Relaxed surfaces of HfTh3O8 (Pm-3m)

Miller indices refer to the conventional cell with roughly a = 5.5 Å. A slab's termination, or an adsorbate's site, needn't be the most stable one. Unless it was free, the lattice is the bulk crystal's, which may come from another functional.

A (111) slab (4 Hf, 32 O and 12 Th atoms), relaxed in r2SCAN+rVV10 with the first 24 atoms held:
48
Lattice="7.7213 0 0 3.8607 6.6869 0 0 0 26.8383" pbc="T T F"
O 7.721 4.458 10.962
O 2.006 1.158 11.086
O 5.715 1.158 11.086
O 3.861 4.37 11.086
Hf 3.861 2.229 11.843
Th 7.721 2.229 11.843
Th 5.791 5.572 11.843
Th 9.652 5.572 11.843
O 3.861 0.087 12.6
O 2.006 3.3 12.6
O 5.715 3.3 12.6
O 0 0 12.724
O 3.861 2.229 14.114
O 7.721 2.141 14.238
O 5.715 5.616 14.238
O 9.727 5.616 14.238
Hf 0 0 14.995
Th 3.861 0 14.995
Th 1.93 3.343 14.995
Th 5.791 3.343 14.995
O 1.855 1.071 15.752
O 5.867 1.071 15.752
O 3.861 4.545 15.752
O 7.721 4.458 15.876
O 0 0 7.837
O 6.039 3.487 8.03
O 9.404 3.487 8.03
O 7.721 6.4 8.03
Th 1.907 1.101 8.704
Th 5.814 1.101 8.704
Th 3.861 4.484 8.704
Hf 7.721 4.458 8.796
O 7.721 2.126 9.544
O 3.861 2.229 9.499
O 5.702 5.624 9.544
O 9.741 5.624 9.544
O 0 0 17.339
O 3.861 0.103 17.294
O 2.02 3.292 17.294
O 5.702 3.292 17.294
Hf 7.721 4.458 18.042
Th 1.953 1.128 18.134
Th 5.768 1.128 18.134
Th 3.861 4.431 18.134
O 7.721 2.515 18.808
O 6.039 5.429 18.808
O 9.404 5.429 18.808
O 3.861 2.229 19.001

A (221) slab (6 Hf, 48 O and 18 Th atoms), relaxed in r2SCAN+rVV10 with the first 28 atoms held:
72
Lattice="7.7213 0 0 3.8607 11.582 0 0 0 26.611" pbc="T T F"
O 1.855 1.337 11.45
O 5.867 1.337 11.45
O 3.861 7.154 11.378
O 7.721 7.103 11.521
Th 3.861 2.574 11.887
Hf 7.721 2.574 11.887
O 1.855 3.81 12.324
O 5.867 3.81 12.324
O 3.861 9.626 12.253
O 7.721 9.576 12.396
Th 5.791 10.939 12.797
Th 9.652 10.939 12.797
O 7.721 0.719 13.198
O 3.861 0.669 13.341
O 5.867 6.485 13.27
O 9.576 6.485 13.27
Th 3.861 7.721 13.707
Hf 7.721 7.721 13.707
O 7.721 3.192 14.073
O 5.867 8.958 14.144
O 9.576 8.958 14.144
O 3.861 3.141 14.215
Th 1.93 4.504 14.617
Th 5.791 4.504 14.617
O 7.721 5.867 15.018
O 2.006 0.05 15.09
O 5.715 0.05 15.09
O 3.861 5.816 15.161
O 1.822 2.393 7.771
O 5.9 2.393 7.771
Th 7.721 3.672 8.286
Hf 3.861 3.799 8.619
O 2.163 4.897 8.631
O 5.559 4.897 8.631
O 7.721 10.942 8.699
O 3.861 10.726 8.864
Th 1.9 0.577 9.15
Th 5.821 0.577 9.15
O 3.861 2.015 9.59
O 5.611 7.939 9.66
O 9.832 7.939 9.66
O 7.721 1.967 9.766
Th 7.721 9.05 10.084
Hf 3.861 9.028 10.206
O 7.721 4.5 10.428
O 3.861 4.493 10.535
O 5.825 10.332 10.586
O 9.618 10.332 10.586
Th 5.789 5.878 10.867
Th 9.654 5.878 10.867
Hf 3.861 1.157 15.446
Th 7.721 1.296 15.7
O 3.861 8.415 15.882
O 7.721 8.357 15.894
O 2.241 2.442 16.186
O 5.48 2.442 16.186
Th 5.8 9.665 16.424
Th 9.643 9.665 16.424
O 1.83 5.12 16.821
O 5.892 5.12 16.821
O 7.721 11.055 16.8
O 3.861 10.894 16.868
Hf 3.861 6.562 17.194
Th 7.721 6.454 17.356
O 5.574 7.639 17.71
O 9.869 7.639 17.71
O 7.721 2.253 17.794
Th 1.997 3.421 18.302
Th 5.724 3.421 18.302
O 3.861 5.027 18.496
O 3.861 2.357 18.815
O 7.721 4.759 18.87

A (111) slab (6 Hf, 48 O and 18 Th atoms), relaxed in r2SCAN+rVV10 with the first 24 atoms held:
72
Lattice="7.7213 0 0 3.8607 6.6869 0 0 0 33.1427" pbc="T T F"
O 3.861 2.229 14.114
O 7.721 2.141 14.238
O 5.715 5.616 14.238
O 9.727 5.616 14.238
Hf 0 0 14.995
Th 3.861 0 14.995
Th 1.93 3.343 14.995
Th 5.791 3.343 14.995
O 1.855 1.071 15.752
O 5.867 1.071 15.752
O 3.861 4.545 15.752
O 7.721 4.458 15.876
O 0 0 17.267
O 5.867 3.387 17.39
O 9.576 3.387 17.39
O 7.721 6.599 17.39
Th 1.93 1.114 18.147
Th 5.791 1.114 18.147
Th 3.861 4.458 18.147
Hf 7.721 4.458 18.147
O 7.721 2.316 18.905
O 5.867 5.529 18.905
O 9.576 5.529 18.905
O 3.861 2.229 19.028
O 0 0 7.633
O 6.101 3.522 7.971
O 9.342 3.522 7.971
O 7.721 6.329 7.971
Th 1.905 1.1 8.571
Th 5.816 1.1 8.571
Th 3.861 4.487 8.571
Hf 7.721 4.458 8.699
O 3.861 2.229 8.823
O 7.721 1.969 9.558
O 5.566 5.702 9.558
O 9.877 5.702 9.558
O 7.721 4.458 10.803
O 2.243 1.295 11.011
O 5.478 1.295 11.011
O 3.861 4.097 11.011
Th 7.721 2.232 11.808
Th 5.793 5.571 11.808
Th 9.649 5.571 11.808
Hf 3.861 2.229 11.934
O 0 0 12.613
O 5.83 3.366 12.643
O 9.613 3.366 12.643
O 7.721 6.642 12.643
O 1.892 1.092 20.499
O 5.83 1.092 20.499
O 3.861 4.502 20.499
O 7.721 4.458 20.529
Hf 3.861 2.229 21.208
Th 7.721 2.226 21.334
Th 5.789 5.574 21.334
Th 9.654 5.574 21.334
O 3.861 0.361 22.131
O 2.243 3.163 22.131
O 5.478 3.163 22.131
O 0 0 22.34
O 7.721 2.489 23.585
O 6.016 5.442 23.585
O 9.427 5.442 23.585
O 3.861 2.229 24.319
Hf 0 0 24.444
Th 5.816 3.358 24.572
Th 9.626 3.358 24.572
Th 7.721 6.657 24.572
O 1.62 0.936 25.171
O 6.101 0.936 25.171
O 3.861 4.816 25.171
O 7.721 4.458 25.51
